Relaxed structures: Fm-3m Al(100) on Cmc21 Cs2S3(110)

20 cells of Al(100) on 3 of Cs2S3(110), with [010] along [001]; the film is strained by +0.9% and +0.4% in the plane and −0.6% along its normal. The learned potential PET-MAD placed the film on the substrate, for up to three pairs of terminations. DFT then relaxed up to 6 Å on each side of the interface, with the rest of the substrate held and the rest of the film rigid, and the same atoms of each slab alone.

The interface (Al120Cs36S54), relaxed in r2SCAN+rVV10:
210
Lattice="0 7.9851 0 -20.0572 0 0 0 0 44.8" pbc="T T F"
S -16.403 6.792 7.04
S -9.717 6.792 7.04
S -3.032 6.792 7.04
Cs -19.731 7.778 6.997
Cs -13.045 7.778 6.997
Cs -6.359 7.778 6.997
S -17.557 5.604 8.287
S -10.871 5.604 8.287
S -4.185 5.604 8.287
Cs -16.593 1.892 8.852
Cs -9.907 1.892 8.852
Cs -3.222 1.892 8.852
S -19.934 2.611 9.244
S -13.249 2.611 9.244
S -6.563 2.611 9.244
S -18.091 6.726 9.961
S -11.406 6.726 9.961
S -4.72 6.726 9.961
Cs -14.737 5.738 10.118
Cs -8.052 5.738 10.118
Cs -1.366 5.738 10.118
S -13.865 1.475 10.88
S -7.179 1.475 10.88
S -0.494 1.475 10.88
S -15.207 2.646 11.975
S -8.521 2.646 11.975
S -1.835 2.646 11.975
Cs -18.549 3.948 12.273
Cs -11.863 3.948 12.273
Cs -5.177 3.948 12.273
Cs -17.337 7.94 13.121
Cs -10.652 7.94 13.121
Cs -3.966 7.94 13.121
S -13.994 6.638 13.419
S -7.308 6.638 13.419
S -0.622 6.638 13.419
S -15.323 5.485 14.532
S -8.637 5.485 14.532
S -1.951 5.485 14.532
Cs -14.368 1.725 15.201
Cs -7.682 1.725 15.201
Cs -0.997 1.725 15.201
S -17.686 2.646 15.515
S -11.001 2.646 15.515
S -4.315 2.646 15.515
S -15.914 6.638 16.162
S -9.228 6.638 16.162
S -2.543 6.638 16.162
Cs -19.232 5.717 16.476
Cs -12.547 5.717 16.476
Cs -5.861 5.717 16.476
S -18.278 1.493 17.145
S -11.592 1.493 17.145
S -4.906 1.493 17.145
S -19.607 2.646 18.258
S -12.921 2.646 18.258
S -6.235 2.646 18.258
Cs -16.263 3.948 18.556
Cs -9.577 3.948 18.556
Cs -2.892 3.948 18.556
Cs -15.052 7.94 19.404
Cs -8.366 7.94 19.404
Cs -1.68 7.94 19.404
S -4.955 6.574 19.687
S -18.332 6.639 19.757
S -11.574 6.589 19.761
S -12.947 5.379 20.744
S -6.311 5.353 20.695
S -19.718 5.509 20.834
Cs -5.662 1.564 21.396
Cs -12.216 1.63 21.535
Cs -18.872 1.76 21.52
S -15.602 2.778 21.589
S -8.97 2.781 21.678
S -2.464 2.642 21.814
S -13.665 6.5 22.328
S -7.034 6.47 22.284
S -0.338 6.723 22.387
Cs -3.647 6.101 22.877
S -15.755 1.241 22.965
Cs -17.046 6.011 22.969
S -9.096 1.286 23.104
Cs -10.311 5.926 23.088
S -3.233 1.953 23.643
Cs -6.831 3.571 24.241
Cs -13.97 3.683 24.335
Cs -0.595 3.862 24.293
S -17.451 3.984 25.948
S -10.459 3.709 26.203
S -3.744 4.937 26.202
Al -4.395 2.999 27.647
Al -8.143 6.959 27.646
Al -2.516 0.88 27.662
Al -6.324 1.03 27.68
Al -14.352 1.094 27.687
Al -8.615 2.839 27.689
Al -16.384 2.906 27.657
Al -12.207 2.911 27.731
Al -18.512 4.944 27.715
Al -10.377 5.435 27.676
Al -4.461 6.78 27.681
Al -0.361 6.933 27.73
Al -12.597 6.97 27.699
Al -10.379 0.584 27.751
Al -18.396 0.828 27.754
Al -6.588 4.759 27.841
Al -2.111 4.877 27.787
Al -16.293 6.957 27.763
Al -0.391 2.778 27.852
Al -14.332 4.853 27.853
Al -16.394 0.906 29.74
Al -12.405 0.909 29.733
Al -8.367 0.874 29.713
Al -18.396 2.896 29.713
Al -2.424 2.886 29.714
Al -16.426 4.884 29.713
Al -12.345 4.891 29.729
Al -8.477 4.883 29.74
Al -18.411 6.888 29.747
Al -6.39 6.858 29.742
Al -2.398 6.856 29.697
Al -4.41 0.877 29.762
Al -0.42 0.859 29.759
Al -14.393 2.889 29.798
Al -10.396 2.878 29.81
Al -6.409 2.86 29.786
Al -4.39 4.872 29.759
Al -0.323 4.89 29.839
Al -14.399 6.908 29.786
Al -10.403 6.929 29.905
Al -18.42 0.9 31.749
Al -14.411 0.892 31.807
Al -10.396 0.924 31.795
Al -6.402 0.883 31.804
Al -2.384 0.898 31.766
Al -16.399 2.895 31.753
Al -12.442 2.893 31.781
Al -8.371 2.894 31.776
Al -4.404 2.884 31.756
Al -0.375 2.876 31.765
Al -18.414 4.878 31.768
Al -14.408 4.9 31.76
Al -10.404 4.867 31.803
Al -6.4 4.891 31.752
Al -2.367 4.883 31.757
Al -16.425 6.885 31.761
Al -12.423 6.884 31.79
Al -8.362 6.882 31.79
Al -4.375 6.887 31.763
Al -0.375 6.892 31.796
Al -16.419 0.893 33.828
Al -12.407 0.893 33.828
Al -8.396 0.893 33.828
Al -4.385 0.893 33.828
Al -0.373 0.893 33.828
Al -18.425 2.889 33.828
Al -14.413 2.889 33.828
Al -10.402 2.889 33.828
Al -6.39 2.889 33.828
Al -2.379 2.889 33.828
Al -16.419 4.885 33.828
Al -12.407 4.885 33.828
Al -8.396 4.885 33.828
Al -4.385 4.885 33.828
Al -0.373 4.885 33.828
Al -18.425 6.881 33.828
Al -14.413 6.881 33.828
Al -10.402 6.881 33.828
Al -6.39 6.881 33.828
Al -2.379 6.881 33.828
Al -18.424 0.892 35.831
Al -14.413 0.892 35.831
Al -10.402 0.892 35.831
Al -6.39 0.892 35.831
Al -2.379 0.892 35.831
Al -16.419 2.888 35.831
Al -12.407 2.888 35.831
Al -8.396 2.888 35.831
Al -4.384 2.888 35.831
Al -0.373 2.888 35.831
Al -18.424 4.884 35.831
Al -14.413 4.884 35.831
Al -10.402 4.884 35.831
Al -6.39 4.884 35.831
Al -2.379 4.884 35.831
Al -16.419 6.88 35.831
Al -12.407 6.88 35.831
Al -8.396 6.88 35.831
Al -4.384 6.88 35.831
Al -0.373 6.88 35.831
Al -16.418 0.89 37.851
Al -12.406 0.89 37.851
Al -8.395 0.89 37.851
Al -4.383 0.89 37.851
Al -0.372 0.89 37.851
Al -18.423 2.887 37.851
Al -14.412 2.887 37.851
Al -10.4 2.887 37.851
Al -6.389 2.887 37.851
Al -2.377 2.887 37.851
Al -16.418 4.883 37.851
Al -12.406 4.883 37.851
Al -8.395 4.883 37.851
Al -4.383 4.883 37.851
Al -0.372 4.883 37.851
Al -18.423 6.879 37.851
Al -14.412 6.879 37.851
Al -10.4 6.879 37.851
Al -6.389 6.879 37.851
Al -2.377 6.879 37.851

The strained slab of Fm-3m Al(100) alone (Al120), relaxed in r2SCAN+rVV10:
120
Lattice="0 7.9851 0 -20.0572 0 0 0 0 24" pbc="T T F"
Al -18.438 0.89 6.898
Al -14.426 0.89 6.898
Al -10.415 0.89 6.898
Al -6.403 0.89 6.898
Al -2.392 0.89 6.898
Al -16.432 2.887 6.898
Al -12.42 2.887 6.898
Al -8.409 2.887 6.898
Al -4.398 2.887 6.898
Al -0.386 2.887 6.898
Al -18.438 4.883 6.898
Al -14.426 4.883 6.898
Al -10.415 4.883 6.898
Al -6.403 4.883 6.898
Al -2.392 4.883 6.898
Al -16.432 6.879 6.898
Al -12.42 6.879 6.898
Al -8.409 6.879 6.898
Al -4.398 6.879 6.898
Al -0.386 6.879 6.898
Al -16.432 0.89 8.916
Al -12.421 0.89 8.916
Al -8.409 0.89 8.916
Al -4.398 0.89 8.916
Al -0.386 0.89 8.916
Al -18.438 2.887 8.916
Al -14.426 2.887 8.916
Al -10.415 2.887 8.916
Al -6.403 2.887 8.916
Al -2.392 2.887 8.916
Al -16.432 4.883 8.916
Al -12.421 4.883 8.916
Al -8.409 4.883 8.916
Al -4.398 4.883 8.916
Al -0.386 4.883 8.916
Al -18.438 6.879 8.916
Al -14.426 6.879 8.916
Al -10.415 6.879 8.916
Al -6.403 6.879 8.916
Al -2.392 6.879 8.916
Al -18.438 0.89 10.935
Al -14.427 0.89 10.935
Al -10.415 0.89 10.935
Al -6.404 0.89 10.935
Al -2.392 0.89 10.935
Al -16.432 2.887 10.935
Al -12.421 2.887 10.935
Al -8.409 2.887 10.935
Al -4.398 2.887 10.935
Al -0.387 2.887 10.935
Al -18.438 4.883 10.935
Al -14.427 4.883 10.935
Al -10.415 4.883 10.935
Al -6.404 4.883 10.935
Al -2.392 4.883 10.935
Al -16.432 6.879 10.935
Al -12.421 6.879 10.935
Al -8.409 6.879 10.935
Al -4.398 6.879 10.935
Al -0.387 6.879 10.935
Al -16.433 0.89 13.005
Al -12.421 0.89 13.005
Al -8.41 0.89 13.005
Al -4.398 0.89 13.005
Al -0.387 0.89 13.005
Al -18.438 2.887 13.005
Al -14.427 2.887 13.005
Al -10.415 2.887 13.005
Al -6.404 2.887 13.005
Al -2.393 2.887 13.005
Al -16.433 4.883 13.005
Al -12.421 4.883 13.005
Al -8.41 4.883 13.005
Al -4.398 4.883 13.005
Al -0.387 4.883 13.005
Al -18.438 6.879 13.005
Al -14.427 6.879 13.005
Al -10.415 6.879 13.005
Al -6.404 6.879 13.005
Al -2.393 6.879 13.005
Al -18.438 0.889 15.009
Al -14.427 0.889 15.009
Al -10.415 0.889 15.009
Al -6.404 0.889 15.009
Al -2.392 0.889 15.009
Al -16.432 2.886 15.009
Al -12.421 2.886 15.009
Al -8.409 2.886 15.009
Al -4.398 2.886 15.009
Al -0.387 2.886 15.009
Al -18.438 4.882 15.009
Al -14.427 4.882 15.009
Al -10.415 4.882 15.009
Al -6.404 4.882 15.009
Al -2.392 4.882 15.009
Al -16.432 6.878 15.009
Al -12.421 6.878 15.009
Al -8.409 6.878 15.009
Al -4.398 6.878 15.009
Al -0.387 6.878 15.009
Al -16.431 0.888 17.029
Al -12.42 0.888 17.029
Al -8.408 0.888 17.029
Al -4.397 0.888 17.029
Al -0.386 0.888 17.029
Al -18.437 2.884 17.029
Al -14.425 2.884 17.029
Al -10.414 2.884 17.029
Al -6.403 2.884 17.029
Al -2.391 2.884 17.029
Al -16.431 4.881 17.029
Al -12.42 4.881 17.029
Al -8.408 4.881 17.029
Al -4.397 4.881 17.029
Al -0.386 4.881 17.029
Al -18.437 6.877 17.029
Al -14.425 6.877 17.029
Al -10.414 6.877 17.029
Al -6.403 6.877 17.029
Al -2.391 6.877 17.029
